Relaxed structures: P212121 As2O5(100) on F-43m InP(100)

1 cell of As2O5(100) on 4 of InP(100), with [001] along [01-1]; the film is strained by −1.8% and −3.8% in the plane and +2.2% along its normal. The learned potential PET-MAD placed the film on the substrate, for up to three pairs of terminations. DFT then relaxed up to 6 Å on each side of the interface, with the rest of the substrate held and the rest of the film rigid, and the same atoms of each slab alone.

The interface (32 As, 32 In, 80 O and 32 P atoms), relaxed in r2SCAN+rVV10:
176
Lattice="0 8.3241 0 -8.3241 0 0 0 0 57.6" pbc="T T F"
P -4.158 2.026 6.687
P -8.32 6.188 6.687
In -5.768 2.087 8.51
In -2.56 2.091 8.52
In -1.606 6.25 8.51
In -6.722 6.253 8.52
P -6.248 0.008 9.921
P -2.081 0.005 9.918
P -6.243 4.167 9.918
P -2.086 4.17 9.921
In -0.003 0.025 11.417
In -0.002 4.137 11.412
In -4.165 4.187 11.417
In -4.164 8.3 11.412
P -4.162 2.081 12.881
P 0 2.081 12.881
P -4.162 6.243 12.881
P 0 6.243 12.881
In -6.243 2.081 14.352
In -2.081 2.081 14.352
In -6.243 6.243 14.352
In -2.081 6.243 14.352
P -6.243 0 15.824
P -2.081 0 15.824
P -6.243 4.162 15.824
P -2.081 4.162 15.824
In -4.162 0 17.295
In 0 0 17.295
In -4.162 4.162 17.295
In 0 4.162 17.295
P -4.162 2.081 18.767
P 0 2.081 18.767
P -4.162 6.243 18.767
P 0 6.243 18.767
In -6.243 2.081 20.238
In -2.081 2.081 20.238
In -6.243 6.243 20.238
In -2.081 6.243 20.238
P -6.243 0 21.71
P -2.081 0 21.71
P -6.243 4.162 21.71
P -2.081 4.162 21.71
In -4.162 0 23.181
In 0 0 23.181
In -4.162 4.162 23.181
In 0 4.162 23.181
P -4.162 2.081 24.653
P 0 2.081 24.653
P -4.162 6.243 24.653
P 0 6.243 24.653
In -2.072 2.031 26.081
In -2.1 6.216 26.098
In -6.234 2.178 26.167
In -6.244 6.187 26.198
P -1.983 4.124 27.512
P -2.181 8.272 27.596
P -6.375 0.048 27.663
P -5.815 4.189 27.736
In -8.072 3.89 28.672
In -4.274 0.408 29.054
In -0.174 0.456 29.065
In -3.123 3.036 29.562
O -3.447 5.119 30.229
P -0.63 2.493 30.545
P -3.792 6.528 30.623
O -8.145 7.371 30.704
O -2.509 7.206 31.343
O -4.836 6.244 31.883
As -0.863 6.803 31.865
As -6.573 1.722 31.958
O -0.631 5.199 32.181
O -5.075 0.578 32.558
O -5.938 3.07 33.014
O -7.689 1.139 33.144
As -2.156 4.145 33.123
As -5.24 7.343 33.154
O -1.017 7.634 33.344
O -6.85 6.948 33.509
O -3.27 2.661 33.869
O -0.751 3.379 33.964
As -4.821 3.084 34.305
O -4.089 7.178 34.348
As -7.956 8.184 34.367
O -2.378 5.243 34.545
O -4.972 4.763 34.593
O -0.894 0.862 35.208
O -6.581 0.358 35.381
As -0.7 2.532 35.433
As -3.776 5.762 35.523
O -8.296 6.828 35.545
O -4.962 2.197 35.721
O -7.416 2.86 35.872
O -2.769 7.048 36.329
O -5.27 6.315 36.437
O -1.872 2.74 36.602
As -6.374 1.583 36.689
As -1.157 6.72 36.73
O -3.571 4.583 36.862
O -0.934 5.074 37.05
O -5.109 0.571 37.518
O -7.74 1.077 37.697
As -5.341 7.24 37.836
O -6.019 2.924 37.904
As -2.191 4.062 37.862
O -1.117 7.655 38.119
O -6.958 6.924 38.272
O -3.213 2.767 38.643
O -0.723 3.483 38.797
O -4.157 7.082 39.011
As -4.832 3.081 39.076
As -7.971 8.23 39.051
O -2.436 5.231 39.217
O -5.06 4.737 39.396
O -0.902 0.911 39.887
O -6.588 0.412 40.064
As -0.669 2.566 40.207
As -3.812 5.746 40.235
O -8.313 6.893 40.274
O -4.89 2.163 40.485
O -7.374 2.884 40.641
O -2.795 7.05 41.013
O -5.285 6.325 41.161
As -6.358 1.583 41.419
O -1.855 2.719 41.379
As -1.176 6.736 41.446
O -3.571 4.569 41.584
O -0.945 5.081 41.764
O -5.109 0.571 42.255
O -7.74 1.077 42.433
O -6.019 2.924 42.641
As -2.191 4.062 42.599
As -5.341 7.24 42.572
O -1.117 7.655 42.855
O -6.958 6.924 43.008
O -3.213 2.767 43.379
O -0.723 3.483 43.534
O -4.157 7.082 43.748
As -4.832 3.081 43.812
As -7.971 8.23 43.788
O -2.436 5.231 43.953
O -5.06 4.737 44.132
O -0.902 0.911 44.623
O -6.59 0.46 44.785
As -0.672 2.561 44.926
As -3.823 5.725 44.982
O -8.252 6.884 45.062
O -4.874 2.177 45.23
O -7.384 2.92 45.355
O -2.766 7.007 45.757
O -1.916 2.635 46.041
O -5.321 6.334 45.998
As -6.346 1.646 46.145
As -1.169 6.55 46.117
O -3.595 4.536 46.278
O -0.946 4.911 46.403
O -5.202 0.561 47.047
O -7.879 1.078 46.984
As -2.235 3.924 47.304
O -6.042 2.879 47.439
As -5.411 7.243 47.408
O -1.091 7.305 47.64
O -3.292 2.687 48.041
O -6.99 7.038 48.061
As -8.226 0.073 48.297
O -0.796 3.32 48.273
O -2.442 5.197 48.547
O -4.29 7.046 48.641
As -4.877 2.828 48.731
O -1.375 0.788 49.037
O -5.032 4.533 49.089
O -7.297 0.579 49.747
As -1.06 2.37 49.685
As -3.718 5.612 49.659
O -4.962 1.799 49.95
O -7.668 1.932 50.118
O -1.922 3.016 50.873

The strained slab of P212121 As2O5(100) alone (32 As and 80 O atoms), relaxed in r2SCAN+rVV10:
112
Lattice="0 8.3241 0 -8.3241 0 0 0 0 33.6" pbc="T T F"
O -8.22 7.154 6.794
O -2.472 6.064 7.476
O -5.217 5.961 7.671
O -2.909 4.757 7.945
As -6.455 1.411 7.98
As -0.784 6.506 7.961
O -5.126 0.354 8.546
O -0.458 4.931 8.627
As -5.287 6.969 8.908
O -5.882 2.856 8.979
O -7.732 0.987 9.083
As -1.941 4.209 9.34
O -1.058 7.445 9.382
O -3.183 2.851 9.579
O -6.871 6.828 9.6
O -0.769 3.079 9.97
As -4.765 3.058 10.215
O -4.109 7.002 10.191
As -7.934 8.051 10.334
O -4.97 4.693 10.593
O -2.284 5.188 10.682
O -0.9 0.713 11.237
O -6.576 0.349 11.357
As -0.677 2.354 11.506
As -3.821 5.777 11.488
O -4.854 2.149 11.629
O -8.254 6.764 11.595
O -7.405 2.821 11.858
O -2.786 7.057 12.276
O -5.295 6.316 12.397
As -6.342 1.55 12.638
O -1.908 2.707 12.563
As -1.176 6.703 12.709
O -3.58 4.592 12.846
O -0.94 5.059 13.056
O -5.107 0.558 13.489
O -7.738 1.064 13.668
As -2.189 4.05 13.833
As -5.339 7.227 13.807
O -6.017 2.911 13.875
O -1.116 7.642 14.09
O -6.957 6.911 14.243
O -3.211 2.754 14.614
O -0.721 3.47 14.768
As -4.831 3.068 15.047
O -4.156 7.069 14.982
As -7.97 8.217 15.022
O -2.434 5.218 15.187
O -5.058 4.724 15.366
O -0.9 0.898 15.858
O -6.586 0.4 16.034
As -0.667 2.553 16.177
As -3.81 5.733 16.206
O -8.312 6.88 16.244
O -4.889 2.15 16.456
O -7.373 2.871 16.611
O -2.793 7.037 16.984
O -5.283 6.312 17.132
As -6.356 1.57 17.39
O -1.854 2.706 17.35
As -1.174 6.723 17.417
O -3.57 4.556 17.555
O -0.944 5.068 17.735
O -5.107 0.558 18.225
O -7.738 1.064 18.404
As -5.339 7.227 18.543
O -6.017 2.911 18.611
As -2.189 4.05 18.569
O -1.116 7.642 18.826
O -6.957 6.911 18.979
O -3.211 2.754 19.35
O -0.721 3.47 19.504
O -4.156 7.069 19.718
As -4.831 3.068 19.783
As -7.97 8.217 19.758
O -2.434 5.218 19.923
O -5.058 4.724 20.102
O -0.9 0.898 20.594
O -6.588 0.447 20.756
As -0.67 2.548 20.897
As -3.821 5.712 20.953
O -8.25 6.871 21.033
O -4.872 2.164 21.201
O -7.382 2.907 21.325
O -2.764 6.994 21.728
O -1.914 2.622 22.012
O -5.319 6.321 21.968
As -6.344 1.633 22.116
As -1.167 6.537 22.088
O -3.593 4.523 22.249
O -0.944 4.898 22.373
O -5.2 0.548 23.018
O -7.877 1.065 22.954
As -2.233 3.911 23.274
O -6.04 2.866 23.41
As -5.409 7.23 23.379
O -1.089 7.292 23.61
O -3.291 2.674 24.012
O -6.989 7.025 24.031
O -0.794 3.307 24.243
As -8.224 0.06 24.268
O -2.44 5.184 24.517
O -4.288 7.033 24.611
As -4.875 2.815 24.701
O -1.373 0.775 25.007
O -5.03 4.52 25.06
As -3.716 5.599 25.63
O -7.295 0.566 25.717
As -1.058 2.357 25.656
O -4.96 1.786 25.921
O -7.667 1.919 26.088
O -1.92 3.003 26.843

The interface (32 As, 32 In, 80 O and 32 P atoms), relaxed in r2SCAN+rVV10:
176
Lattice="0 8.3241 0 -8.3241 0 0 0 0 57.6" pbc="T T F"
In -0.001 0.005 7.148
In -4.163 4.167 7.148
P -4.161 1.784 7.354
P 0.001 2.387 7.356
P -8.323 5.946 7.354
P -4.161 6.549 7.356
In -6.242 2.08 8.909
In -2.084 2.08 8.91
In -6.246 6.242 8.91
In -2.08 6.242 8.909
P -6.236 4.16 10.397
P -2.088 4.161 10.397
P -6.25 8.323 10.397
P -2.074 8.322 10.397
In -4.162 0 11.86
In 0 0 11.86
In -4.162 4.162 11.86
In 0 4.162 11.86
P -4.162 2.081 13.332
P 0 2.081 13.332
P -4.162 6.243 13.332
P 0 6.243 13.332
In -6.243 2.081 14.803
In -2.081 2.081 14.803
In -6.243 6.243 14.803
In -2.081 6.243 14.803
P -6.243 0 16.275
P -2.081 0 16.275
P -6.243 4.162 16.275
P -2.081 4.162 16.275
In -4.162 0 17.746
In 0 0 17.746
In -4.162 4.162 17.746
In 0 4.162 17.746
P -4.162 2.081 19.218
P 0 2.081 19.218
P -4.162 6.243 19.218
P 0 6.243 19.218
In -6.243 2.081 20.689
In -2.081 2.081 20.689
In -6.243 6.243 20.689
In -2.081 6.243 20.689
P -6.243 0 22.161
P -2.081 0 22.161
P -6.243 4.162 22.161
P -2.081 4.162 22.161
In -4.162 0 23.632
In 0 0 23.632
In -4.162 4.162 23.632
In 0 4.162 23.632
P -4.142 2.098 25.026
P -4.082 6.226 24.992
P -0.036 2.045 25.228
P -0.039 6.285 25.203
In -6.119 6.158 26.448
In -6.146 2.224 26.554
In -2.227 2.08 26.696
In -2.207 6.268 26.707
P -5.205 8.315 27.774
P -2.988 0.006 28.14
P -5.86 4.24 28.12
P -2.375 4.174 28.228
In -8.28 4.183 28.509
In -5.963 7.69 30.041
O -7.543 6.395 30.62
O -7.997 3.665 30.654
O -6.54 0.895 31.395
O -4.56 7.012 31.442
As -2.136 2.213 31.547
As -7.393 4.965 31.492
O -0.933 0.913 31.942
O -5.753 4.785 31.999
O -3.469 1.429 32.54
As -7.672 1.104 32.566
O -1.748 3.412 32.749
As -4.812 6.108 32.822
O -8.256 5.165 32.956
O -7.488 2.68 33.185
O -3.97 4.747 33.561
O -3.42 7.132 33.649
O -7.728 8.286 33.828
As -3.669 0.457 33.902
As -0.448 3.728 33.938
O -5.967 6.47 34.053
O -5.33 0.747 34.171
O -1.464 4.991 34.8
O -0.967 2.364 34.977
As -3.112 4.771 35.046
O -7.447 4.081 35.148
As -6.414 7.925 35.059
O -2.773 0.675 35.298
O -3.479 3.164 35.449
O -7.691 6.897 35.854
O -6.929 1.067 36.01
As -2.194 2.141 36.248
O -3.352 5.947 36.2
As -7.354 5.288 36.297
O -5.206 7.656 36.385
O -5.706 5.059 36.615
O -1.197 0.891 37.086
O -1.702 3.522 37.265
As -7.866 1.123 37.404
As -4.688 6.297 37.43
O -3.55 1.802 37.472
O -8.281 5.224 37.687
O -7.55 2.741 37.84
O -3.393 7.32 38.211
O -4.109 4.83 38.365
As -3.707 0.615 38.644
As -0.531 3.754 38.619
O -7.707 8.264 38.579
O -5.857 6.543 38.785
O -5.363 0.843 38.964
O -1.537 5.008 39.455
O -1.038 2.37 39.632
O -7.518 4.096 39.842
As -3.192 4.775 39.775
As -6.372 7.918 39.803
O -2.789 0.673 40.053
O -3.51 3.157 40.209
O -7.675 6.902 40.581
O -6.95 1.068 40.729
O -3.345 5.962 40.947
As -2.209 2.14 40.987
As -7.362 5.282 41.014
O -5.195 7.678 41.152
O -5.707 5.052 41.332
O -1.197 0.891 41.822
O -1.702 3.522 42.001
As -7.866 1.123 42.14
O -3.55 1.802 42.209
As -4.688 6.297 42.166
O -8.281 5.224 42.423
O -7.55 2.741 42.576
O -3.393 7.32 42.947
O -4.109 4.83 43.102
O -7.707 8.264 43.316
As -3.707 0.615 43.38
As -0.531 3.754 43.356
O -5.857 6.543 43.521
O -5.363 0.843 43.7
O -1.537 5.008 44.191
O -1.085 2.372 44.353
As -3.187 4.779 44.495
As -6.351 7.929 44.55
O -7.509 4.035 44.63
O -2.803 0.657 44.798
O -3.545 3.167 44.923
O -7.632 6.873 45.325
O -6.96 1.103 45.566
O -3.26 6.023 45.609
As -2.272 2.128 45.714
As -7.176 5.276 45.685
O -5.162 7.702 45.846
O -5.537 5.053 45.971
O -1.187 0.984 46.615
O -1.703 3.661 46.552
As -4.549 6.342 46.872
As -7.869 1.193 46.976
O -3.505 1.824 47.007
O -7.931 5.198 47.208
O -7.664 2.773 47.629
O -3.312 7.399 47.609
O -3.946 4.903 47.841
As -0.699 4.008 47.865
O -5.823 6.548 48.115
O -7.672 0.073 48.209
As -3.454 0.66 48.298
O -1.414 5.482 48.605
O -5.159 0.815 48.657
As -6.237 7.824 49.227
O -1.205 3.079 49.315
As -2.996 5.166 49.253
O -2.425 0.745 49.518
O -2.558 3.451 49.686
O -3.642 6.028 50.441

The interface (32 As, 32 In, 80 O and 32 P atoms), relaxed in r2SCAN+rVV10:
176
Lattice="0 8.3241 0 -8.3241 0 0 0 0 56" pbc="T T F"
In -0.001 0.005 6.634
In -4.163 4.167 6.634
P -4.161 1.784 6.84
P 0.001 2.387 6.842
P -8.323 5.946 6.84
P -4.161 6.549 6.842
In -6.242 2.08 8.395
In -2.084 2.08 8.396
In -6.246 6.242 8.396
In -2.08 6.242 8.395
P -6.236 4.16 9.883
P -2.088 4.161 9.883
P -6.25 8.323 9.883
P -2.074 8.322 9.883
In -4.162 0 11.347
In 0 0 11.347
In -4.162 4.162 11.347
In 0 4.162 11.347
P -4.162 2.081 12.818
P 0 2.081 12.818
P -4.162 6.243 12.818
P 0 6.243 12.818
In -6.243 2.081 14.289
In -2.081 2.081 14.289
In -6.243 6.243 14.289
In -2.081 6.243 14.289
P -6.243 0 15.761
P -2.081 0 15.761
P -6.243 4.162 15.761
P -2.081 4.162 15.761
In -4.162 0 17.233
In 0 0 17.233
In -4.162 4.162 17.233
In 0 4.162 17.233
P -4.162 2.081 18.704
P 0 2.081 18.704
P -4.162 6.243 18.704
P 0 6.243 18.704
In -6.243 2.081 20.176
In -2.081 2.081 20.176
In -6.243 6.243 20.176
In -2.081 6.243 20.176
P -6.243 0 21.647
P -2.081 0 21.647
P -6.243 4.162 21.647
P -2.081 4.162 21.647
In -4.162 0 23.119
In 0 0 23.119
In -4.162 4.162 23.119
In 0 4.162 23.119
P -0.082 2.095 24.54
P -4.197 2.07 24.57
P -4.075 6.267 24.596
P -0.025 6.249 24.685
In -6.338 1.92 25.955
In -6.15 6.294 26.041
In -2.125 2.286 26.052
In -2.119 6.389 26.276
P -6.488 4.04 27.407
P -5.856 0.02 27.502
P -2.699 4.224 27.574
P -1.621 0.362 27.72
In -0.438 4.359 28.454
As -7.707 7.668 28.664
O -5.593 3.624 28.753
O -6.097 6.12 29.733
In -2.926 1.03 29.818
O -1.034 5.554 30.095
As -5.961 4.566 30.204
O -7.334 0.187 30.28
O -4.496 8.109 30.3
O -7.529 3.909 30.579
O -1.577 8.286 30.967
As -5.854 0.181 31.153
O -4.752 4.21 31.282
O -3.176 2.206 31.509
O -5.828 1.837 31.581
As -0.355 5.105 31.553
O -0.812 3.675 32.435
O -7.305 5.727 32.364
As -4.51 2.74 32.46
O -1.584 6.039 32.505
As -1.471 7.752 32.51
O -5.758 7.61 32.598
O -8.209 8.197 32.972
O -3.525 4.061 33.333
O -5.981 3.397 33.396
O -2.664 8.063 33.631
As -1.939 3.708 33.735
As -7.08 6.996 33.707
O -4.323 1.628 33.884
O -1.67 2.076 34.06
O -5.795 5.963 34.478
As -6.019 4.298 34.813
O -0.09 6.452 34.757
As -2.936 1.081 34.862
O -6.711 8.322 34.889
O -1.795 4.666 35.093
O -7.641 3.987 35.24
O -3.925 8.115 35.647
O -1.436 0.507 35.802
O -4.87 4.106 36.016
As -5.545 0.105 36.08
As -0.36 5.253 36.055
O -3.148 2.255 36.221
O -5.772 1.761 36.4
O -1.614 6.259 36.891
O -7.3 5.76 37.068
As -4.524 2.77 37.239
As -1.381 7.914 37.211
O -0.702 3.916 37.278
O -5.603 7.511 37.489
O -8.087 8.232 37.645
O -3.507 4.074 38.017
O -5.998 3.349 38.165
As -7.07 6.931 38.423
O -2.568 8.067 38.383
As -1.888 3.76 38.45
O -4.284 1.593 38.589
O -1.658 2.105 38.768
O -5.821 5.919 39.258
O -0.128 6.425 39.437
As -2.903 1.086 39.603
As -6.053 4.264 39.576
O -6.732 8.272 39.645
O -1.83 4.679 39.859
O -7.671 3.948 40.012
O -3.925 8.115 40.383
O -1.436 0.507 40.538
As -5.545 0.105 40.816
O -4.87 4.106 40.752
As -0.36 5.253 40.792
O -3.148 2.255 40.957
O -5.772 1.761 41.136
O -1.614 6.259 41.627
O -7.3 5.76 41.804
As -1.381 7.914 41.947
As -4.524 2.77 41.975
O -0.702 3.916 42.014
O -5.603 7.511 42.226
O -8.087 8.232 42.381
O -3.507 4.074 42.754
O -6.006 3.333 42.919
O -2.672 8.02 43.04
As -7.04 6.946 43.144
As -1.881 3.74 43.204
O -4.332 1.61 43.362
O -1.728 2.071 43.423
O -5.785 5.883 43.937
O -0.051 6.425 44.177
O -6.692 0.048 44.289
As -2.97 0.984 44.302
As -6.028 4.256 44.308
O -1.757 4.668 44.621
O -7.598 3.949 44.85
O -1.458 0.398 45.09
O -4.088 8.168 45.273
O -2.979 2.255 45.613
O -4.939 4.09 45.6
As -0.275 5.304 45.558
As -5.798 0.05 45.711
O -5.727 1.777 46.109
O -1.343 6.45 46.43
O -5.916 6.633 46.419
As -4.255 2.737 46.601
As -0.947 8.123 46.58
O -7.17 6.101 46.745
O -7.74 0.336 46.873
O -0.616 4.109 46.885
O -3.445 4.128 47.391
O -2.092 0.101 47.805
O -4.183 1.76 48.074
As -1.842 4.203 48.109
O -1.592 2.562 48.66
As -2.732 1.249 49.018
O -1.782 5.332 49.241

The strained slab of P212121 As2O5(100) alone (32 As and 80 O atoms), relaxed in r2SCAN+rVV10:
112
Lattice="0 8.3241 0 -8.3241 0 0 0 0 33.6" pbc="T T F"
O -6.123 3.134 6.638
As -7.371 7.181 6.758
O -6.148 5.941 7.113
O -6.6 0.179 7.735
As -6.357 4.299 7.709
O -0.358 6.734 7.859
O -8.006 4.327 8.286
O -1.593 0.989 8.739
O -4.135 0.922 8.941
O -3.91 2.346 8.974
O -5.299 4.458 9.059
As -5.855 0.608 9.184
As -0.422 5.631 9.252
O -6.387 2.132 9.638
O -1.779 6.617 9.879
As -1.584 0.063 10.044
O -1.186 4.231 10.067
As -4.946 3.147 10.275
O -7.464 5.97 10.31
O -5.795 7.793 10.414
O -8.241 0.176 10.574
O -3.791 4.426 10.936
O -6.277 3.744 11.303
O -2.677 0.134 11.367
As -2.2 4.155 11.429
As -7.272 7.345 11.489
O -4.533 1.965 11.597
O -1.899 2.525 11.753
O -6.012 6.361 12.349
O -0.31 6.856 12.515
O -6.902 0.399 12.618
As -3.112 1.455 12.572
As -6.278 4.715 12.653
O -2.048 5.101 12.795
O -7.894 4.365 13.035
O -4.13 0.188 13.394
O -1.64 0.904 13.548
As -5.749 0.502 13.827
O -5.074 4.502 13.762
As -0.564 5.65 13.802
O -3.353 2.652 13.967
O -5.977 2.158 14.146
O -1.819 6.656 14.638
O -7.505 6.157 14.815
As -4.729 3.167 14.986
O -0.906 4.313 15.025
As -1.586 8.311 14.958
O -5.807 7.908 15.236
O -8.291 0.305 15.392
O -3.712 4.47 15.764
O -6.202 3.745 15.912
O -2.772 0.14 16.13
As -2.093 4.157 16.197
As -7.275 7.328 16.17
O -4.488 1.99 16.335
O -1.862 2.502 16.515
O -6.026 6.316 17.005
O -0.332 6.821 17.184
As -3.108 1.483 17.349
As -6.258 4.66 17.323
O -6.936 0.344 17.391
O -2.034 5.075 17.606
O -7.875 4.345 17.759
O -4.13 0.188 18.13
O -1.64 0.904 18.285
O -5.074 4.502 18.498
As -0.564 5.65 18.538
As -5.749 0.502 18.563
O -3.353 2.652 18.704
O -5.977 2.158 18.883
O -1.819 6.656 19.374
O -7.505 6.157 19.551
As -4.729 3.167 19.722
As -1.586 8.311 19.694
O -0.906 4.313 19.761
O -5.807 7.908 19.972
O -8.291 0.305 20.128
O -3.712 4.47 20.5
O -6.211 3.729 20.666
O -2.876 0.093 20.787
As -7.245 7.343 20.891
As -2.085 4.137 20.951
O -4.537 2.007 21.108
O -1.933 2.468 21.17
O -5.989 6.28 21.684
O -0.255 6.822 21.923
O -6.896 0.445 22.036
As -3.174 1.381 22.049
As -6.233 4.653 22.055
O -1.961 5.064 22.368
O -7.803 4.346 22.597
O -1.663 0.795 22.837
O -4.293 0.24 23.02
O -5.144 4.487 23.347
As -0.479 5.7 23.305
O -3.184 2.652 23.36
As -6.002 0.447 23.458
O -5.931 2.174 23.856
O -1.548 6.846 24.177
O -6.121 7.03 24.166
As -1.151 0.196 24.327
As -4.46 3.133 24.348
O -7.375 6.498 24.491
O -7.945 0.732 24.62
O -0.82 4.505 24.632
O -3.649 4.525 25.137
O -2.297 0.497 25.552
O -4.388 2.157 25.821
As -2.047 4.599 25.856
O -1.796 2.959 26.407
As -2.936 1.646 26.765
O -1.987 5.729 26.988
